Relaxed surfaces of KInMo6S6 (P-6)

Miller indices refer to the conventional cell with roughly a = 8.9 Å, c = 4.4 Å. A slab's termination, or an adsorbate's site, needn't be the most stable one. Unless it was free, the lattice is the bulk crystal's, which may come from another functional.

A (10-10) slab with H added as an adsorbate (1 H, 2 In, 2 K, 12 Mo and 12 S atoms), relaxed in RPBE with the first 14 atoms held:
29
Lattice="8.9356 0 0 0 9.2577 0 0 0 21.1138" pbc="T T F"
S 0 8.433 6.543
S 4.468 8.433 6.543
K 0 4.547 7.056
K 4.468 4.547 7.056
S 2.234 2.011 7.204
S 6.702 2.011 7.204
Mo 2.234 8.831 7.813
Mo 6.702 8.831 7.813
Mo 0 1.061 8.191
Mo 4.468 1.061 8.191
S 2.234 6.452 8.612
S 6.702 6.452 8.612
Mo 0 7.761 8.945
Mo 4.468 7.761 8.945
Mo 2.243 1.493 9.668
Mo 6.692 1.494 9.668
S -0.001 2.819 9.99
S 4.468 2.801 9.973
Mo 2.235 8.188 10.42
Mo 6.701 8.188 10.421
Mo 0 0.431 10.785
Mo 4.468 0.432 10.779
S 0 7.269 11.382
S 4.468 7.282 11.383
S 2.238 0.804 12.077
S 6.699 0.805 12.077
In 1.956 3.825 12.571
In 7.007 3.817 12.569
H 0.013 3.515 13.204

A (10-10) slab (2 In, 2 K, 12 Mo and 12 S atoms), relaxed in RPBE with the first 14 atoms held:
28
Lattice="8.9356 0 0 0 9.2577 0 0 0 21.1138" pbc="T T F"
S 0 8.433 6.543
S 4.468 8.433 6.543
K 0 4.547 7.056
K 4.468 4.547 7.056
S 2.234 2.011 7.204
S 6.702 2.011 7.204
Mo 2.234 8.831 7.813
Mo 6.702 8.831 7.813
Mo 0 1.061 8.191
Mo 4.468 1.061 8.191
S 2.234 6.452 8.612
S 6.702 6.452 8.612
Mo 0 7.761 8.945
Mo 4.468 7.761 8.945
Mo 2.201 1.5 9.667
Mo 6.669 1.5 9.667
S 4.466 2.827 10.018
S 8.934 2.827 10.018
Mo 2.201 8.181 10.418
Mo 6.669 8.181 10.418
Mo 0.01 0.424 10.795
Mo 4.478 0.424 10.795
S 4.445 7.27 11.387
S 8.912 7.269 11.386
S 2.216 0.823 12.089
S 6.684 0.823 12.089
In 3.104 3.582 12.444
In 7.587 3.57 12.456

A (0001) slab with In2Mo18S20 beyond the crystal's formula (4 In, 2 K, 30 Mo and 32 S atoms, net moment 2 μB), relaxed in r2SCAN:
68
Lattice="8.7912 0 0 0 15.2269 0 0 0 28.8304" pbc="T T F"
S 0.121 10.425 8.127
S 6.254 11.335 9.883
S 4.945 15.074 9.85
S 1.476 3.162 10.023
S 6.155 4.516 10.004
Mo 8.592 11.897 10.047
S 2.267 12.27 9.973
Mo 3.159 1.422 10.11
Mo 5.679 2.162 10.117
Mo 3.8 3.876 10.106
S 0.669 7.659 10.058
Mo 7.81 9.437 10.053
Mo 1.498 9.972 10.065
In 4.544 12.812 11.267
In 8.661 5.331 11.739
S 8.222 13.229 12.144
S 2.298 0.358 12.194
Mo 4.683 0.969 12.204
S 7.014 1.848 12.198
Mo 2.706 2.825 12.203
Mo 5.284 3.623 12.196
S 3.37 5.216 12.207
S 6.766 8.515 12.17
Mo 0.414 8.947 12.21
S 2.817 9.611 12.188
Mo 7.372 10.926 12.202
Mo 1.228 11.503 12.216
K 8.67 0.211 14.415
Mo 3.209 1.353 14.415
Mo 5.712 2.163 14.415
S 1.417 3.1 14.415
Mo 3.766 3.926 14.415
S 6.161 4.617 14.415
S 0.733 7.65 14.415
K 4.392 7.63 14.415
Mo 7.751 9.407 14.415
Mo 1.528 10.015 14.415
S 6.11 11.258 14.415
Mo 8.51 11.928 14.415
S 2.144 12.437 14.415
S 5.126 14.979 14.415
S 2.298 0.358 16.637
Mo 4.683 0.969 16.627
S 7.014 1.848 16.632
Mo 2.706 2.825 16.627
Mo 5.284 3.623 16.635
S 3.37 5.216 16.623
Mo 0.414 8.947 16.621
S 2.817 9.611 16.643
Mo 7.372 10.926 16.629
Mo 1.228 11.503 16.614
S 6.766 8.515 16.66
S 8.222 13.229 16.686
In 8.661 5.331 17.091
In 4.544 12.812 17.564
Mo 3.159 1.422 18.721
Mo 5.679 2.162 18.714
Mo 3.8 3.876 18.724
S 1.476 3.162 18.807
S 6.155 4.516 18.827
S 0.669 7.659 18.773
Mo 7.81 9.437 18.777
Mo 1.498 9.972 18.765
Mo 8.592 11.897 18.783
S 6.254 11.335 18.948
S 2.267 12.27 18.858
S 4.945 15.074 18.98
S 0.121 10.425 20.703

A (0001) slab with In4Mo18S20 beyond the crystal's formula (6 In, 2 K, 30 Mo and 32 S atoms), relaxed in r2SCAN:
70
Lattice="8.7912 0 0 0 15.2269 0 0 0 28.8304" pbc="T T F"
S 0.082 10.216 8.101
In 4.415 12.568 8.305
S 1.479 3.051 9.973
S 6.12 4.473 9.971
S 0.756 7.464 10.046
Mo 7.828 9.186 10.029
Mo 1.479 9.817 10.04
S 6.133 11.004 10.015
Mo 8.5 11.641 10.023
S 2.125 12.192 10.031
S 5.031 14.962 9.982
Mo 3.187 1.344 10.119
Mo 5.664 2.115 10.11
Mo 3.768 3.836 10.128
In 8.611 5.251 11.728
S 2.31 0.285 12.205
Mo 4.699 0.913 12.192
S 7.017 1.809 12.198
Mo 2.691 2.745 12.203
Mo 5.273 3.57 12.199
S 3.342 5.141 12.199
S 6.835 8.198 12.167
Mo 0.462 8.731 12.204
S 2.832 9.488 12.175
Mo 7.36 10.63 12.198
Mo 1.166 11.318 12.203
In 4.443 12.524 12.159
S 8.111 12.977 12.162
K 8.647 0.027 14.415
Mo 3.213 1.279 14.415
Mo 5.718 2.109 14.415
S 1.405 2.998 14.415
Mo 3.748 3.852 14.415
S 6.143 4.563 14.415
S 0.834 7.448 14.415
K 4.413 7.539 14.415
Mo 7.788 9.129 14.415
Mo 1.535 9.837 14.415
S 6.071 10.931 14.415
Mo 8.445 11.69 14.415
S 2.074 12.275 14.415
S 5.128 14.914 14.415
S 2.31 0.285 16.625
Mo 4.699 0.913 16.638
S 7.017 1.809 16.632
Mo 2.691 2.745 16.627
Mo 5.273 3.57 16.631
S 3.342 5.141 16.631
Mo 0.462 8.731 16.626
Mo 7.36 10.63 16.633
Mo 1.166 11.318 16.628
S 6.835 8.198 16.663
S 2.832 9.488 16.655
In 4.443 12.524 16.671
S 8.111 12.977 16.669
In 8.611 5.251 17.103
Mo 3.187 1.344 18.711
Mo 5.664 2.115 18.72
Mo 3.768 3.836 18.702
S 0.756 7.464 18.784
Mo 7.828 9.186 18.802
Mo 1.479 9.817 18.79
S 6.133 11.004 18.816
Mo 8.5 11.641 18.808
S 2.125 12.192 18.799
S 5.031 14.962 18.848
S 1.479 3.051 18.857
S 6.12 4.473 18.86
In 4.415 12.568 20.526
S 0.082 10.216 20.729

A (0001) slab with In4Mo18S20 beyond the crystal's formula (6 In, 2 K, 30 Mo and 32 S atoms), relaxed in r2SCAN:
70
Lattice="8.7912 0 0 0 15.2269 0 0 0 28.8304" pbc="T T F"
S 8.697 10.066 8.105
In 4.254 12.504 8.406
S 1.788 3.558 9.899
S 6.523 4.405 9.881
S 0.612 7.329 9.938
Mo 7.657 9.002 10.022
Mo 1.326 9.692 10.045
Mo 8.303 11.451 10.042
S 4.918 15.063 10.014
Mo 3.301 1.659 10.096
Mo 5.776 2.128 10.082
Mo 4.122 4.083 10.102
S 5.931 10.785 10.061
S 1.913 12.081 10.074
In 8.774 5.138 11.435
S 2.27 0.718 12.216
Mo 4.716 1.099 12.199
S 7.125 1.737 12.203
Mo 2.917 3.118 12.202
Mo 5.579 3.657 12.199
S 3.81 5.415 12.201
S 6.724 7.96 12.151
Mo 0.331 8.527 12.197
S 2.674 9.351 12.166
Mo 7.199 10.399 12.204
Mo 0.973 11.143 12.209
S 7.891 12.777 12.182
In 4.327 12.561 12.254
Mo 3.277 1.598 14.415
Mo 5.86 2.156 14.415
S 1.671 3.485 14.415
Mo 4.086 4.106 14.415
S 6.53 4.549 14.415
S 0.745 7.29 14.415
K 4.339 7.716 14.415
Mo 7.654 8.912 14.415
Mo 1.381 9.681 14.415
S 5.888 10.696 14.415
Mo 8.252 11.486 14.415
S 1.875 12.136 14.415
S 5.022 15.031 14.415
K 8.748 15.067 14.415
S 2.27 0.718 16.615
Mo 4.716 1.099 16.631
S 7.125 1.737 16.628
Mo 2.917 3.118 16.628
Mo 5.579 3.657 16.631
S 3.81 5.415 16.63
Mo 0.331 8.527 16.634
Mo 7.199 10.399 16.626
Mo 0.973 11.143 16.622
In 4.327 12.561 16.576
S 7.891 12.777 16.648
S 6.724 7.96 16.68
S 2.674 9.351 16.664
In 8.774 5.138 17.395
Mo 3.301 1.659 18.734
Mo 5.776 2.128 18.749
Mo 4.122 4.083 18.728
Mo 7.657 9.002 18.809
Mo 1.326 9.692 18.786
S 5.931 10.785 18.77
Mo 8.303 11.451 18.789
S 1.913 12.081 18.757
S 4.918 15.063 18.817
S 1.788 3.558 18.932
S 6.523 4.405 18.95
S 0.612 7.329 18.893
In 4.254 12.504 20.425
S 8.697 10.066 20.725

A (0001) slab with In4Mo18S20 beyond the crystal's formula (6 In, 2 K, 30 Mo and 32 S atoms, net moment 2.2 μB), relaxed in r2SCAN:
70
Lattice="8.7912 0 0 0 15.2269 0 0 0 28.8304" pbc="T T F"
S 8.742 10.089 8.103
In 4.294 12.508 8.397
S 1.693 3.423 9.946
S 6.403 4.471 9.926
S 0.657 7.351 9.96
Mo 7.703 9.03 10.02
Mo 1.367 9.714 10.044
Mo 8.35 11.481 10.037
S 4.983 15.057 10.012
Mo 3.287 1.578 10.111
Mo 5.76 2.155 10.099
Mo 4.011 4.044 10.117
S 5.977 10.816 10.054
S 1.962 12.104 10.072
In 8.732 5.173 11.551
S 2.298 0.598 12.206
Mo 4.73 1.076 12.203
S 7.113 1.809 12.195
Mo 2.85 3.025 12.204
Mo 5.489 3.671 12.201
S 3.653 5.364 12.204
S 6.757 7.996 12.152
Mo 0.369 8.56 12.196
S 2.716 9.374 12.169
Mo 7.242 10.434 12.203
Mo 1.018 11.17 12.208
In 4.358 12.537 12.243
S 7.941 12.808 12.179
Mo 3.273 1.521 14.415
Mo 5.828 2.182 14.415
S 1.587 3.342 14.415
Mo 3.978 4.059 14.415
S 6.407 4.601 14.415
S 0.773 7.314 14.415
K 4.376 7.672 14.415
Mo 7.691 8.945 14.415
Mo 1.422 9.707 14.415
S 5.931 10.73 14.415
Mo 8.297 11.517 14.415
S 1.919 12.162 14.415
S 5.088 15.024 14.415
K 8.704 15.111 14.415
S 2.298 0.598 16.624
Mo 4.73 1.076 16.628
S 7.113 1.809 16.635
Mo 2.85 3.025 16.627
Mo 5.489 3.671 16.63
S 3.653 5.364 16.626
Mo 0.369 8.56 16.635
Mo 7.242 10.434 16.628
Mo 1.018 11.17 16.622
In 4.358 12.537 16.587
S 6.757 7.996 16.678
S 2.716 9.374 16.661
S 7.941 12.808 16.651
In 8.732 5.173 17.28
Mo 3.287 1.578 18.719
Mo 5.76 2.155 18.732
Mo 4.011 4.044 18.713
Mo 7.703 9.03 18.81
Mo 1.367 9.714 18.787
S 5.977 10.816 18.776
Mo 8.35 11.481 18.793
S 1.962 12.104 18.759
S 4.983 15.057 18.819
S 1.693 3.423 18.884
S 6.403 4.471 18.905
S 0.657 7.351 18.87
In 4.294 12.508 20.434
S 8.742 10.089 20.727

A (0001) slab with Mo6S8 beyond the crystal's formula (4 In, 4 K, 30 Mo and 32 S atoms), relaxed in r2SCAN:
70
Lattice="8.7912 0 0 0 15.2269 0 0 0 28.8304" pbc="T T F"
S 4.438 2.463 8.093
Mo 4.963 1.121 10.023
Mo 3.008 2.691 10.022
Mo 5.338 3.627 10.006
S 6.996 7.89 9.997
S 2.787 9.509 10.002
S 7.89 12.658 10.012
S 2.685 0.265 10.079
S 7.259 2.034 10.076
S 3.411 5.121 10.055
Mo 0.531 8.612 10.125
Mo 7.358 10.292 10.129
Mo 0.999 11.148 10.135
In 8.696 4.529 10.277
K 4.424 7.512 11.973
K 0.057 15.128 11.95
Mo 3.479 1.283 12.196
Mo 5.969 2.263 12.204
S 1.618 2.964 12.18
Mo 3.879 3.943 12.186
S 6.268 4.717 12.164
S 0.973 7.299 12.196
Mo 7.807 8.821 12.197
Mo 1.568 9.728 12.197
S 6 10.538 12.196
Mo 8.297 11.483 12.201
S 1.895 12.188 12.206
S 5.469 15.048 12.194
S 2.618 0.257 14.415
Mo 4.996 1.083 14.415
S 7.302 2.056 14.415
Mo 2.934 2.74 14.415
Mo 5.402 3.702 14.415
In 0.027 4.855 14.415
S 3.417 5.202 14.415
S 6.934 7.825 14.415
Mo 0.534 8.575 14.415
S 2.86 9.471 14.415
Mo 7.32 10.288 14.415
Mo 1.018 11.164 14.415
S 7.859 12.74 14.415
In 4.527 12.907 14.415
Mo 3.479 1.283 16.635
Mo 5.969 2.263 16.626
Mo 3.879 3.943 16.644
S 0.973 7.299 16.635
Mo 7.807 8.821 16.634
Mo 1.568 9.728 16.633
S 6 10.538 16.634
Mo 8.297 11.483 16.63
S 1.895 12.188 16.624
S 5.469 15.048 16.636
S 1.618 2.964 16.65
S 6.268 4.717 16.666
K 4.424 7.512 16.858
K 0.057 15.128 16.88
In 8.696 4.529 18.554
Mo 0.531 8.612 18.705
Mo 7.358 10.292 18.701
Mo 0.999 11.148 18.696
S 2.685 0.265 18.751
Mo 4.963 1.121 18.808
S 7.259 2.034 18.755
Mo 3.008 2.691 18.808
Mo 5.338 3.627 18.824
S 3.411 5.121 18.776
S 6.996 7.89 18.834
S 2.787 9.509 18.828
S 7.89 12.658 18.819
S 4.438 2.463 20.738

A (0001) slab with K2Mo18S20 beyond the crystal's formula (2 In, 4 K, 30 Mo and 32 S atoms), relaxed in r2SCAN:
68
Lattice="8.7912 0 0 0 15.2269 0 0 0 28.8304" pbc="T T F"
S 4.455 2.422 8.139
Mo 2.986 2.655 10.04
S 7.071 7.904 9.988
S 2.842 9.546 10.003
S 7.927 12.67 9.989
S 2.664 0.214 10.105
Mo 4.947 1.062 10.065
S 7.22 1.975 10.098
Mo 5.362 3.549 10.064
S 3.462 5.072 10.093
Mo 0.594 8.623 10.147
Mo 7.396 10.307 10.146
Mo 1.057 11.192 10.15
K 4.476 7.463 11.945
K 0.008 15.15 11.932
Mo 3.418 1.208 12.221
Mo 5.939 2.19 12.217
S 1.611 2.875 12.202
Mo 3.837 3.906 12.222
S 6.221 4.657 12.22
S 1.049 7.341 12.193
Mo 7.865 8.843 12.198
Mo 1.62 9.766 12.202
S 6.048 10.546 12.188
Mo 8.338 11.511 12.199
S 1.93 12.23 12.201
S 5.426 14.973 12.225
S 2.504 0.207 14.415
Mo 4.912 0.994 14.415
S 7.229 1.972 14.415
Mo 2.711 2.706 14.415
Mo 5.328 3.645 14.415
In 8.558 4.775 14.415
S 3.325 5.141 14.415
S 6.999 7.841 14.415
Mo 0.594 8.606 14.415
S 2.913 9.519 14.415
Mo 7.373 10.308 14.415
Mo 1.06 11.199 14.415
S 7.89 12.758 14.415
In 4.573 12.904 14.415
Mo 3.418 1.208 16.609
Mo 5.939 2.19 16.614
S 1.611 2.875 16.629
Mo 3.837 3.906 16.608
S 6.221 4.657 16.61
S 1.049 7.341 16.637
Mo 7.865 8.843 16.632
Mo 1.62 9.766 16.628
S 6.048 10.546 16.642
Mo 8.338 11.511 16.632
S 1.93 12.23 16.629
S 5.426 14.973 16.605
K 4.476 7.463 16.885
K 0.008 15.15 16.898
S 2.664 0.214 18.726
S 7.22 1.975 18.732
S 3.462 5.072 18.737
Mo 0.594 8.623 18.683
Mo 7.396 10.307 18.684
Mo 1.057 11.192 18.68
Mo 4.947 1.062 18.765
Mo 2.986 2.655 18.79
Mo 5.362 3.549 18.766
S 7.071 7.904 18.842
S 2.842 9.546 18.827
S 7.927 12.67 18.841
S 4.455 2.422 20.691

A (0001) slab with K2Mo6S10 beyond the crystal's formula (4 In, 6 K, 30 Mo and 34 S atoms), relaxed in r2SCAN:
74
Lattice="8.7912 0 0 0 15.2269 0 0 0 28.8304" pbc="T T F"
S 8.577 4.935 8.121
S 7.451 11.981 8.123
K 8.669 15.018 8.109
In 0.681 10.765 9.015
Mo 1.234 4.743 10.038
Mo 8.056 6.336 10.032
Mo 6.042 12.232 10.043
S 1.816 13.352 9.975
S 0.806 2.316 10.075
Mo 7.662 3.843 10.072
S 5.791 5.383 10.103
S 1.597 7.15 10.075
S 5.297 9.895 10.051
Mo 3.48 11.493 10.112
Mo 4.139 14.038 10.148
S 6.447 14.718 10.15
K 4.18 7.493 11.931
S 7.283 11.933 12.149
K 0.112 0.002 12.231
S 3.66 0.105 12.218
S 6.79 2.781 12.223
Mo 0.355 3.579 12.211
S 2.625 4.561 12.203
Mo 7.037 5.248 12.219
Mo 0.781 6.233 12.206
S 7.575 7.655 12.192
S 2.52 10.493 12.208
Mo 4.945 11.084 12.185
Mo 2.981 12.944 12.196
Mo 5.564 13.714 12.222
S 0.846 2.359 14.415
In 4.244 2.79 14.415
Mo 7.619 3.851 14.415
Mo 1.306 4.819 14.415
S 5.72 5.537 14.415
Mo 7.984 6.589 14.415
S 1.614 7.314 14.415
S 5.299 9.815 14.415
In 0.081 9.881 14.415
Mo 3.449 11.466 14.415
Mo 5.983 12.215 14.415
S 1.684 13.24 14.415
Mo 4.054 14.038 14.415
S 6.462 14.672 14.415
K 0.112 0.002 16.6
S 3.66 0.105 16.612
S 6.79 2.781 16.608
Mo 0.355 3.579 16.62
S 2.625 4.561 16.628
Mo 7.037 5.248 16.612
Mo 0.781 6.233 16.625
S 7.575 7.655 16.638
S 2.52 10.493 16.623
Mo 4.945 11.084 16.645
Mo 2.981 12.944 16.635
Mo 5.564 13.714 16.608
S 7.283 11.933 16.682
K 4.18 7.493 16.9
S 5.791 5.383 18.728
Mo 3.48 11.493 18.719
Mo 4.139 14.038 18.682
S 6.447 14.718 18.68
S 0.806 2.316 18.755
Mo 7.662 3.843 18.759
Mo 1.234 4.743 18.792
Mo 8.056 6.336 18.798
S 1.597 7.15 18.755
S 5.297 9.895 18.779
Mo 6.042 12.232 18.787
S 1.816 13.352 18.855
In 0.681 10.765 19.816
S 8.577 4.935 20.709
S 7.451 11.981 20.707
K 8.669 15.018 20.722

A (0001) slab with K2Mo6S8 beyond the crystal's formula (4 In, 6 K, 30 Mo and 32 S atoms), relaxed in r2SCAN:
72
Lattice="8.7912 0 0 0 15.2269 0 0 0 28.8304" pbc="T T F"
S 4.292 2.505 8.087
K 8.743 0.214 8.165
S 2.44 0.321 10.05
Mo 4.793 1.124 10.012
S 7.096 1.981 10.046
Mo 2.871 2.771 10.036
Mo 5.24 3.602 10.036
S 6.888 8.185 10.026
S 2.734 9.638 10.034
S 7.932 12.948 9.964
S 3.352 5.153 10.083
Mo 0.427 8.865 10.102
Mo 7.363 10.557 10.063
Mo 0.972 11.32 10.065
In 4.178 12.926 10.348
K 4.344 7.542 11.984
K 8.729 0.112 12.21
Mo 3.311 1.302 12.202
Mo 5.829 2.204 12.19
S 1.497 3.003 12.18
Mo 3.788 3.931 12.208
S 6.168 4.648 12.178
S 0.831 7.545 12.232
Mo 7.715 9.129 12.194
Mo 1.502 9.944 12.2
S 5.972 10.931 12.19
Mo 8.298 11.767 12.177
S 1.937 12.386 12.204
S 5.26 14.987 12.161
S 2.446 0.272 14.415
Mo 4.825 1.04 14.415
S 7.152 1.958 14.415
Mo 2.807 2.749 14.415
Mo 5.301 3.643 14.415
In 8.739 4.927 14.415
S 3.344 5.198 14.415
S 6.804 8.17 14.415
Mo 0.433 8.825 14.415
S 2.799 9.658 14.415
Mo 7.28 10.617 14.415
Mo 1.003 11.404 14.415
In 4.395 12.721 14.415
S 7.902 13.034 14.415
K 8.729 0.112 16.621
Mo 3.311 1.302 16.628
Mo 5.829 2.204 16.64
Mo 3.788 3.931 16.622
S 0.831 7.545 16.598
Mo 7.715 9.129 16.637
Mo 1.502 9.944 16.63
S 5.972 10.931 16.64
S 1.937 12.386 16.626
S 1.497 3.003 16.651
S 6.168 4.648 16.653
Mo 8.298 11.767 16.653
S 5.26 14.987 16.669
K 4.344 7.542 16.846
In 4.178 12.926 18.482
S 3.352 5.153 18.747
Mo 0.427 8.865 18.729
S 2.44 0.321 18.781
Mo 4.793 1.124 18.819
S 7.096 1.981 18.784
Mo 2.871 2.771 18.795
Mo 5.24 3.602 18.794
S 6.888 8.185 18.805
S 2.734 9.638 18.796
Mo 7.363 10.557 18.767
Mo 0.972 11.32 18.765
S 7.932 12.948 18.866
K 8.743 0.214 20.665
S 4.292 2.505 20.744

A (0001) slab with K2Mo6S8 beyond the crystal's formula (4 In, 6 K, 30 Mo and 32 S atoms, net moment 2 μB), relaxed in r2SCAN:
72
Lattice="8.7912 0 0 0 15.2269 0 0 0 28.8304" pbc="T T F"
S 4.274 2.534 8.085
K 8.691 0.199 8.173
S 2.403 0.35 10.043
Mo 4.767 1.147 10.006
S 7.073 1.991 10.046
Mo 2.854 2.803 10.038
Mo 5.222 3.623 10.038
S 6.935 8.14 10.033
S 2.772 9.624 10.039
S 7.945 12.909 9.972
S 3.346 5.184 10.086
Mo 0.474 8.825 10.115
Mo 7.387 10.518 10.08
Mo 1.008 11.299 10.079
In 4.039 13.092 10.259
K 4.386 7.546 11.993
K 8.7 0.107 12.214
Mo 3.284 1.331 12.202
Mo 5.803 2.217 12.191
S 1.475 3.034 12.177
Mo 3.771 3.955 12.208
S 6.156 4.66 12.177
S 0.893 7.519 12.225
Mo 7.762 9.087 12.198
Mo 1.54 9.924 12.202
S 5.999 10.864 12.185
Mo 8.319 11.727 12.18
S 1.943 12.377 12.207
S 5.228 15 12.157
S 2.413 0.303 14.415
Mo 4.79 1.066 14.415
S 7.126 1.966 14.415
Mo 2.784 2.778 14.415
Mo 5.28 3.661 14.415
In 8.697 4.887 14.415
S 3.334 5.224 14.415
S 6.861 8.115 14.415
Mo 0.481 8.797 14.415
S 2.838 9.655 14.415
Mo 7.31 10.566 14.415
Mo 1.023 11.379 14.415
In 4.49 12.737 14.415
S 7.902 12.993 14.415
K 8.7 0.107 16.616
Mo 3.284 1.331 16.628
Mo 5.803 2.217 16.64
Mo 3.771 3.955 16.623
S 0.893 7.519 16.606
Mo 7.762 9.087 16.632
Mo 1.54 9.924 16.629
S 5.999 10.864 16.645
S 1.943 12.377 16.623
S 1.475 3.034 16.653
S 6.156 4.66 16.653
Mo 8.319 11.727 16.651
S 5.228 15 16.673
K 4.386 7.546 16.837
In 4.039 13.092 18.572
S 3.346 5.184 18.744
Mo 0.474 8.825 18.715
S 2.403 0.35 18.788
Mo 4.767 1.147 18.824
S 7.073 1.991 18.785
Mo 2.854 2.803 18.793
Mo 5.222 3.623 18.793
S 6.935 8.14 18.797
S 2.772 9.624 18.791
Mo 7.387 10.518 18.75
Mo 1.008 11.299 18.751
S 7.945 12.909 18.859
K 8.691 0.199 20.657
S 4.274 2.534 20.745

A (0001) slab with K4Mo18S20 beyond the crystal's formula (2 In, 6 K, 30 Mo and 32 S atoms), relaxed in r2SCAN:
70
Lattice="8.7912 0 0 0 15.2269 0 0 0 28.8304" pbc="T T F"
S 4.209 2.534 8.102
K 8.68 0.199 8.227
Mo 4.696 1.167 10.041
Mo 2.794 2.838 10.049
Mo 5.182 3.65 10.031
S 6.98 8.088 9.99
S 2.777 9.668 10.006
S 7.905 12.861 9.979
S 2.36 0.402 10.073
S 7.012 2 10.057
S 3.305 5.217 10.068
Mo 0.51 8.79 10.138
Mo 7.356 10.475 10.122
Mo 1.009 11.313 10.134
K 4.403 7.583 11.951
K 8.644 0.101 12.221
Mo 3.235 1.382 12.21
Mo 5.757 2.272 12.201
S 1.429 3.089 12.192
Mo 3.724 4.023 12.208
S 6.109 4.718 12.167
S 0.947 7.499 12.203
Mo 7.783 9.026 12.199
Mo 1.549 9.915 12.208
S 5.988 10.752 12.184
Mo 8.29 11.68 12.199
S 1.883 12.379 12.203
S 5.193 15.079 12.183
S 2.372 0.354 14.415
Mo 4.76 1.122 14.415
S 7.098 2.038 14.415
Mo 2.739 2.844 14.415
Mo 5.252 3.741 14.415
In 8.61 4.826 14.415
S 3.305 5.288 14.415
S 6.901 8.035 14.415
Mo 0.506 8.768 14.415
S 2.84 9.66 14.415
Mo 7.297 10.493 14.415
Mo 1.004 11.36 14.415
S 7.839 12.933 14.415
In 4.399 12.975 14.415
K 8.644 0.101 16.609
Mo 3.235 1.382 16.62
Mo 5.757 2.272 16.629
S 1.429 3.089 16.639
Mo 3.724 4.023 16.622
S 0.947 7.499 16.627
Mo 7.783 9.026 16.631
Mo 1.549 9.915 16.622
S 5.988 10.752 16.646
Mo 8.29 11.68 16.632
S 1.883 12.379 16.627
S 5.193 15.079 16.648
S 6.109 4.718 16.664
K 4.403 7.583 16.879
Mo 0.51 8.79 18.692
Mo 7.356 10.475 18.709
Mo 1.009 11.313 18.696
S 2.36 0.402 18.758
Mo 4.696 1.167 18.789
S 7.012 2 18.774
Mo 2.794 2.838 18.781
Mo 5.182 3.65 18.8
S 3.305 5.217 18.762
S 6.98 8.088 18.841
S 2.777 9.668 18.825
S 7.905 12.861 18.851
K 8.68 0.199 20.604
S 4.209 2.534 20.728

A (0001) slab with K4Mo12S14 beyond the crystal's formula (4 In, 8 K, 36 Mo and 38 S atoms, net moment 2 μB), relaxed in r2SCAN:
86
Lattice="8.7912 0 0 0 15.2269 0 0 0 28.8304" pbc="T T F"
K 7.701 13.225 7.242
S 5.375 0.01 7.758
S 1.609 3.1 7.797
S 6.18 4.825 7.769
Mo 3.463 1.512 7.889
Mo 5.833 2.401 7.874
Mo 3.859 3.993 7.877
S 0.155 10.287 8.078
K 4.712 7.726 8.229
In 8.506 5.198 9.722
S 2.582 0.436 9.99
Mo 4.949 1.179 9.971
S 7.233 2.185 9.98
Mo 2.851 2.901 9.976
Mo 5.384 3.851 9.974
S 3.388 5.343 9.972
Mo 0.658 8.865 10.022
S 2.978 9.68 10.027
S 7.096 8.103 10.082
Mo 7.548 10.536 10.073
Mo 1.152 11.341 10.052
S 8.072 12.941 10.14
K 0.019 0.105 12.134
Mo 3.444 1.47 12.209
Mo 5.901 2.4 12.205
S 1.566 3.139 12.2
Mo 3.864 4.072 12.211
S 6.252 4.86 12.186
S 1.137 7.519 12.152
K 4.584 7.74 12.248
Mo 7.991 9.062 12.209
Mo 1.724 9.933 12.19
S 6.189 10.773 12.195
Mo 8.499 11.681 12.226
S 2.089 12.381 12.173
S 5.409 15.185 12.196
S 2.571 0.44 14.415
Mo 4.94 1.215 14.415
S 7.234 2.16 14.415
Mo 2.901 2.899 14.415
Mo 5.377 3.819 14.415
In 0.043 5.315 14.415
S 3.417 5.346 14.415
S 7.114 8.032 14.415
Mo 0.719 8.786 14.415
S 3.052 9.679 14.415
Mo 7.502 10.511 14.415
Mo 1.219 11.379 14.415
In 4.6 12.676 14.415
S 8.06 12.956 14.415
Mo 3.444 1.47 16.622
Mo 5.901 2.4 16.625
S 1.566 3.139 16.63
Mo 3.864 4.072 16.619
S 6.252 4.86 16.645
K 4.584 7.74 16.583
Mo 7.991 9.062 16.621
Mo 1.724 9.933 16.64
S 6.189 10.773 16.635
Mo 8.499 11.681 16.605
S 5.409 15.185 16.635
K 0.019 0.105 16.696
S 1.137 7.519 16.678
S 2.089 12.381 16.657
S 7.096 8.103 18.749
S 8.072 12.941 18.69
S 2.582 0.436 18.841
Mo 0.658 8.865 18.808
S 2.978 9.68 18.804
Mo 7.548 10.536 18.757
Mo 1.152 11.341 18.778
Mo 4.949 1.179 18.859
S 7.233 2.185 18.851
Mo 2.851 2.901 18.854
Mo 5.384 3.851 18.856
S 3.388 5.343 18.858
In 8.506 5.198 19.108
K 4.712 7.726 20.602
S 0.155 10.287 20.753
Mo 3.463 1.512 20.941
Mo 5.833 2.401 20.957
S 1.609 3.1 21.034
Mo 3.859 3.993 20.953
S 5.375 0.01 21.072
S 6.18 4.825 21.062
K 7.701 13.225 21.588
